Relaxed structures from a DFT study of interstitial H in HfZrO4 (Pc)

They can include metastable forms and reference structures, such as a clean host or a free molecule. Learned potentials proposed many of the starting structures, and made any amorphous part.

A periodic cell (HHf24O96Zr24, charge -1), relaxed in r2SCAN:
145
Lattice="-5.2808 -10.1022 5.078 -5.2348 5.0511 -10.1561 5.2962 -5.0511 -10.1561" pbc="T T T"
Zr -0.106 -1.201 -17.756
O -1.36 -4.861 -16.484
O -1.393 0.057 -16.476
O -0.676 -2.228 -15.919
Hf -2.408 -6.232 -15.236
Hf 0.221 -3.891 -15.229
Hf -2.437 -1.203 -15.212
O -3.796 -5.233 -13.99
O -1.164 -4.867 -13.958
O -1.186 0.205 -13.963
O -3.817 -0.209 -13.946
O -4.496 -7.918 -13.478
O -1.903 -7.214 -13.404
O -4.537 -2.889 -13.422
O 0.724 -2.892 -13.417
O -1.908 -2.173 -13.39
Zr -5.4 -6.25 -12.76
Zr -2.758 -8.921 -12.703
Zr -0.116 -6.236 -12.683
Zr -2.757 -3.885 -12.684
Zr 2.511 -3.867 -12.691
Zr -0.121 -1.186 -12.696
Zr -2.774 1.159 -12.669
O -4.032 -10.263 -11.411
O -1.391 -9.912 -11.416
O -4.012 -5.277 -11.431
O 1.253 -5.238 -11.389
O -1.373 -4.857 -11.4
O 3.88 -4.862 -11.402
O -4.017 -0.198 -11.402
O -1.386 0.172 -11.41
O -6.183 -7.574 -11.286
O -3.377 -7.881 -10.853
O -0.709 -7.248 -10.866
O -3.332 -2.875 -10.866
O 1.933 -2.84 -10.906
O -5.958 -2.214 -10.849
O -0.678 -2.192 -10.844
O -3.32 2.179 -10.84
Hf -2.431 -11.281 -10.16
Hf -5.076 -8.915 -10.156
Hf 0.206 -8.921 -10.159
Hf -5.066 1.18 -10.152
Hf -7.56 -6.246 -10.079
Hf -2.42 -6.213 -10.149
Hf 2.835 -6.207 -10.122
Hf -5.062 -3.92 -10.146
Hf 0.241 -3.865 -10.115
Hf -2.428 -1.19 -10.15
H -5.6 -6.383 -9.63
O -3.825 -10.313 -8.903
O -1.188 -9.905 -8.903
O -3.767 -5.177 -8.883
O -1.148 -4.858 -8.877
O 4.127 -4.86 -8.861
O -3.809 -0.194 -8.887
O -6.444 0.203 -8.89
O -1.178 0.195 -8.892
O 1.506 -5.198 -8.847
O -6.557 -4.631 -8.824
O -1.928 -12.263 -8.346
O -4.556 -7.987 -8.299
O 0.716 -7.918 -8.347
O -7.242 -7.191 -8.252
O -1.919 -7.201 -8.332
O 3.354 -7.233 -8.337
O -4.547 -2.866 -8.329
O 0.749 -2.867 -8.295
O -1.907 -2.161 -8.337
O -7.228 -2.085 -8.28
O -4.552 2.151 -8.327
Zr -5.422 -6.2 -7.702
Zr -0.135 -11.28 -7.634
Zr -2.775 -8.905 -7.632
Zr 2.503 -8.931 -7.622
Zr -0.097 -6.205 -7.602
Zr -8.065 -3.848 -7.61
Zr -2.751 -3.848 -7.591
Zr -5.405 -1.186 -7.613
Zr -0.115 -1.169 -7.615
Zr -2.764 1.176 -7.622
Zr 2.6 -3.761 -7.492
O -4.033 -10.281 -6.355
O 1.243 -10.293 -6.351
O -1.377 -9.897 -6.359
O -4.017 -5.247 -6.352
O -9.293 -5.237 -6.337
O 1.234 -5.212 -6.303
O -6.653 -4.864 -6.327
O -1.388 -4.857 -6.325
O -4.014 -0.195 -6.329
O -1.385 0.192 -6.334
O -0.699 -12.295 -5.837
O -3.316 -7.927 -5.772
O 1.919 -7.915 -5.805
O -5.965 -7.248 -5.788
O -0.694 -7.228 -5.78
O -8.601 -2.857 -5.776
O -3.337 -2.864 -5.769
O -5.96 -2.191 -5.771
O -0.714 -2.187 -5.785
O -3.339 2.194 -5.795
O 1.898 -2.834 -5.693
Hf 0.185 -13.98 -5.081
Hf -2.453 -11.257 -5.136
Hf -5.079 -8.915 -5.088
Hf 0.188 -8.925 -5.093
Hf -7.691 -6.231 -5.088
Hf -2.45 -6.227 -5.083
Hf -5.08 -3.899 -5.089
Hf 0.174 -3.871 -5.055
Hf -2.442 -1.172 -5.075
O -3.822 -10.289 -3.832
O -1.202 -9.898 -3.828
O -9.079 -5.251 -3.809
O -3.835 -5.246 -3.815
O -6.461 -4.861 -3.806
O -1.213 -4.87 -3.799
O -3.828 -0.2 -3.796
O -1.203 0.195 -3.809
O -1.936 -12.266 -3.418
O -4.561 -7.942 -3.254
O -7.195 -7.22 -3.256
O -1.939 -2.168 -3.259
O -1.941 -7.223 -3.249
O -4.575 -2.892 -3.25
O 0.663 -2.919 -3.204
Zr -2.781 -8.938 -2.534
Zr -5.415 -6.241 -2.533
Zr -0.163 -6.249 -2.528
Zr -2.789 -3.868 -2.533
Zr -0.151 -1.185 -2.537
O -4.023 -10.28 -1.28
O -1.361 -9.969 -1.256
O -4.045 -5.235 -1.259
O -1.414 -4.871 -1.249
O -3.343 -7.916 -0.708
O -5.978 -7.244 -0.706
O -3.355 -2.845 -0.707
O -0.718 -2.184 -0.695
Hf -5.079 -8.953 -0.011
Hf -2.456 -6.235 0.013
O -3.864 -10.323 1.249
O -3.854 -5.225 1.252
O -4.59 -7.933 1.795
